Relaxed structures: P-3m1 Ba3MgNb2O9(11-20) on F-43m CdS(110)

1 cell of Ba3MgNb2O9(11-20) on 3 of CdS(110), with [0001] along [1-1-2]; the film is strained by +1.7% and +1.5% in the plane and −0.7% along its normal. The learned potential PET-MAD placed the film on the substrate, for up to three pairs of terminations. DFT then relaxed up to 6 Å on each side of the interface, with the rest of the substrate held and the rest of the film rigid, and the same atoms of each slab alone.

The interface (21 Ba, 33 Cd, 7 Mg, 14 Nb, 63 O and 33 S atoms), relaxed in r2SCAN+rVV10:
171
Lattice="4.1451 5.862 0 -8.2902 5.862 0 0 0 56" pbc="T T F"
S -2.065 1.59 6.932
S -6.21 7.452 6.932
S -2.065 7.452 6.932
Cd 0.007 0.443 7.581
Cd -4.138 6.305 7.581
Cd 0.007 6.305 7.581
Cd -2.067 2.965 9.029
Cd 2.078 2.965 9.029
Cd -2.067 8.827 9.029
S -4.14 4.418 9.198
S 0.005 4.418 9.198
S -4.14 10.28 9.198
S -2.069 1.511 11.169
S -6.214 7.373 11.169
S -2.069 7.373 11.169
Cd 0.003 0.048 11.263
Cd -4.142 5.91 11.263
Cd 0.003 5.91 11.263
Cd -2.072 2.931 13.274
Cd 2.072 2.931 13.274
S -4.145 4.396 13.274
S 0 4.397 13.274
Cd -2.072 8.793 13.274
S -4.145 10.258 13.274
Cd 0 0 15.346
S -2.073 1.466 15.346
Cd -4.145 5.862 15.346
Cd 0 5.862 15.346
S -6.218 7.327 15.346
S -2.073 7.328 15.346
Cd -2.072 2.931 17.419
Cd 2.072 2.931 17.419
S -4.145 4.396 17.419
S 0 4.397 17.419
Cd -2.072 8.793 17.419
S -4.145 10.258 17.419
Cd 0 0 19.491
S -2.073 1.466 19.491
Cd -4.145 5.862 19.491
Cd 0 5.862 19.491
S -6.218 7.327 19.491
S -2.073 7.328 19.491
Cd -2.072 2.931 21.564
Cd 2.072 2.931 21.564
S -4.145 4.396 21.564
S 0 4.397 21.564
Cd -2.072 8.793 21.564
S -4.145 10.258 21.564
S -2.041 1.462 23.649
Cd -8.227 5.877 23.601
Cd -0.051 5.97 23.562
S -6.169 7.325 23.567
Cd -4.139 5.814 23.655
S -2.138 7.38 23.731
Cd 2.115 3.176 25.428
S -0.036 4.482 25.613
Cd -2.032 2.92 25.729
S -4.201 4.237 25.68
S -4.019 10.317 25.686
Cd -2.118 8.604 26.025
Cd -4.366 6.004 27.39
Cd 0.085 0.384 27.478
S -6.168 7.664 27.456
Cd 0.222 5.705 27.789
S -2.104 1.716 27.964
S -2.042 7.016 28.105
O 1.165 4.204 29.204
O -3.89 10.773 29.253
O -5.147 5.692 29.504
Ba -4.732 8.253 30.227
Nb -6.666 5.09 30.51
O 0.807 1.617 30.573
Ba -3.276 4.277 30.569
Nb 0.296 3.49 30.677
O -0.778 5.198 30.677
Ba 2.451 6.203 30.694
Mg -1.297 7.186 30.715
O -1.926 9.18 30.671
O -1.276 2.853 31.922
O -2.795 6.736 31.941
O 0.237 7.751 31.947
O 1.518 3.943 31.991
O -3.881 10.751 31.983
O -5.422 5.769 32.12
Ba 0.845 1.37 33.408
Nb -2.679 2.324 33.418
O -3.299 4.303 33.393
Mg 2.961 4.344 33.434
Nb -4.023 6.389 33.388
O -4.701 8.172 33.429
Ba -1.966 9.229 33.442
Ba -0.603 5.335 33.462
O 2.208 6.397 33.453
O -1.254 2.872 34.841
O -5.397 5.797 34.84
O -2.699 6.746 34.81
O 0.189 7.785 34.808
O 1.454 3.81 34.879
O -3.959 10.719 34.876
O 0.817 1.403 36.271
Nb 0.178 3.427 36.271
Ba -3.325 4.335 36.272
Nb -6.833 5.239 36.271
O -0.539 5.224 36.27
Ba 2.205 6.287 36.272
Mg -1.254 7.266 36.272
Ba -4.714 8.241 36.271
O -1.969 9.306 36.271
O -1.252 2.866 37.7
O 1.446 3.814 37.67
O -5.4 5.803 37.701
O -2.691 6.741 37.738
O 0.186 7.788 37.736
O -3.956 10.716 37.668
Ba 0.82 1.404 39.132
Nb -2.688 2.308 39.131
O -3.328 4.334 39.13
Mg 2.891 4.335 39.132
Ba -0.569 5.31 39.13
Nb -3.967 6.358 39.131
O 2.176 6.375 39.131
O -4.684 8.155 39.13
Ba -1.94 9.218 39.132
O -2.699 6.746 40.529
O 0.189 7.785 40.527
O -1.254 2.872 40.56
O 1.454 3.81 40.598
O -5.397 5.797 40.559
O -3.959 10.719 40.595
O 0.817 1.403 41.99
Nb 0.178 3.427 41.99
Ba -3.325 4.335 41.991
Nb -6.833 5.239 41.99
O -0.539 5.224 41.99
Ba 2.205 6.287 41.992
Mg -1.254 7.266 41.991
Ba -4.714 8.241 41.99
O -1.969 9.306 41.991
O -1.252 2.866 43.419
O 1.446 3.814 43.389
O -5.4 5.803 43.42
O -3.956 10.716 43.387
O -2.691 6.741 43.458
O 0.186 7.788 43.455
O -3.297 4.309 44.834
Ba -0.598 5.33 44.759
O 2.235 6.406 44.841
Ba -1.986 9.231 44.832
Ba 0.832 1.358 44.901
Nb -2.656 2.325 44.86
Mg 2.956 4.36 44.864
Nb -4.051 6.375 44.863
O -4.726 8.163 44.859
O -5.372 5.667 46.14
O 1.447 4 46.232
O -2.785 6.717 46.31
O 0.231 7.752 46.304
O -3.884 10.729 46.339
O -1.367 2.914 46.366
Mg -1.259 7.182 47.407
Nb 0.294 3.558 47.614
Ba -3.375 4.396 47.582
O 0.669 1.651 47.681
Ba 2.503 6.178 47.742
O -0.781 5.255 47.772
O -1.883 9.076 47.797
Nb -6.707 5.014 47.897
Ba -4.86 8.251 48.075
O -5.267 5.835 48.785
O 1.405 3.983 48.977
O -3.932 10.676 49.055

The strained slab of P-3m1 Ba3MgNb2O9(11-20) alone (21 Ba, 7 Mg, 14 Nb and 63 O atoms), relaxed in r2SCAN+rVV10:
105
Lattice="4.1451 5.862 0 -8.2902 5.862 0 0 0 33.6" pbc="T T F"
O -3.926 10.706 6.875
O 1.42 4.002 6.977
O -5.269 5.838 7.152
Ba -4.851 8.251 7.905
Nb -6.708 5.027 8.04
O -1.895 9.082 8.142
O -0.797 5.255 8.153
Ba 2.5 6.191 8.214
O 0.677 1.662 8.26
Nb 0.297 3.574 8.328
Ba -3.377 4.389 8.343
Mg -1.263 7.188 8.527
O -1.363 2.927 9.58
O -2.788 6.724 9.626
O 0.226 7.764 9.631
O -3.896 10.737 9.595
O 1.435 4.021 9.721
O -5.383 5.688 9.793
Ba 0.826 1.367 11.034
Nb -2.659 2.336 11.081
O -3.31 4.321 11.096
Mg 2.95 4.371 11.079
Nb -4.055 6.384 11.074
O 2.234 6.42 11.092
O -4.731 8.173 11.064
Ba -1.989 9.246 11.102
Ba -0.607 5.344 11.175
O -1.26 2.883 12.51
O 1.449 3.821 12.547
O -5.403 5.808 12.509
O -2.704 6.757 12.479
O 0.184 7.796 12.477
O -3.964 10.731 12.545
O 0.812 1.414 13.939
Nb 0.173 3.438 13.94
Ba -3.33 4.346 13.941
O -0.545 5.235 13.939
Nb -6.838 5.251 13.94
Ba 2.2 6.298 13.941
Mg -1.259 7.277 13.941
Ba -4.719 8.252 13.94
O -1.975 9.318 13.94
O 1.441 3.826 15.338
O -3.961 10.727 15.336
O -1.258 2.877 15.368
O -5.405 5.814 15.37
O -2.696 6.752 15.407
O 0.181 7.8 15.405
Ba 0.815 1.415 16.8
Nb -2.693 2.32 16.799
O -3.333 4.345 16.799
Mg 2.886 4.346 16.8
Ba -0.574 5.321 16.799
Nb -3.972 6.37 16.799
O 2.17 6.387 16.8
O -4.69 8.166 16.799
Ba -1.945 9.229 16.801
O -1.26 2.883 18.229
O -5.403 5.808 18.228
O -2.704 6.757 18.198
O 0.184 7.796 18.196
O 1.449 3.821 18.267
O -3.964 10.731 18.264
O 0.812 1.414 19.659
Nb 0.173 3.438 19.659
Ba -3.33 4.346 19.66
O -0.545 5.235 19.659
Nb -6.838 5.251 19.659
Ba 2.2 6.298 19.66
Mg -1.259 7.277 19.66
Ba -4.719 8.252 19.659
O -1.975 9.318 19.66
O -1.258 2.877 21.088
O 1.441 3.826 21.058
O -5.405 5.814 21.089
O -2.696 6.752 21.127
O 0.181 7.8 21.124
O -3.961 10.727 21.056
Ba -0.603 5.341 22.428
Nb -2.662 2.336 22.529
O -3.303 4.321 22.503
Mg 2.95 4.371 22.533
Nb -4.056 6.386 22.531
O 2.229 6.417 22.51
O -4.732 8.174 22.528
Ba -1.992 9.242 22.501
Ba 0.827 1.37 22.569
O -5.377 5.678 23.809
O 1.442 4.011 23.9
O -1.372 2.925 24.035
O -2.791 6.728 23.978
O 0.226 7.763 23.973
O -3.889 10.74 24.008
Mg -1.264 7.193 25.076
Nb 0.288 3.569 25.283
Ba -3.38 4.407 25.251
O 0.664 1.662 25.35
O -0.786 5.266 25.44
Ba 2.498 6.189 25.411
O -1.889 9.087 25.466
Nb -6.712 5.025 25.566
Ba -4.865 8.262 25.744
O -5.272 5.846 26.454
O 1.4 3.994 26.646
O -3.937 10.687 26.723
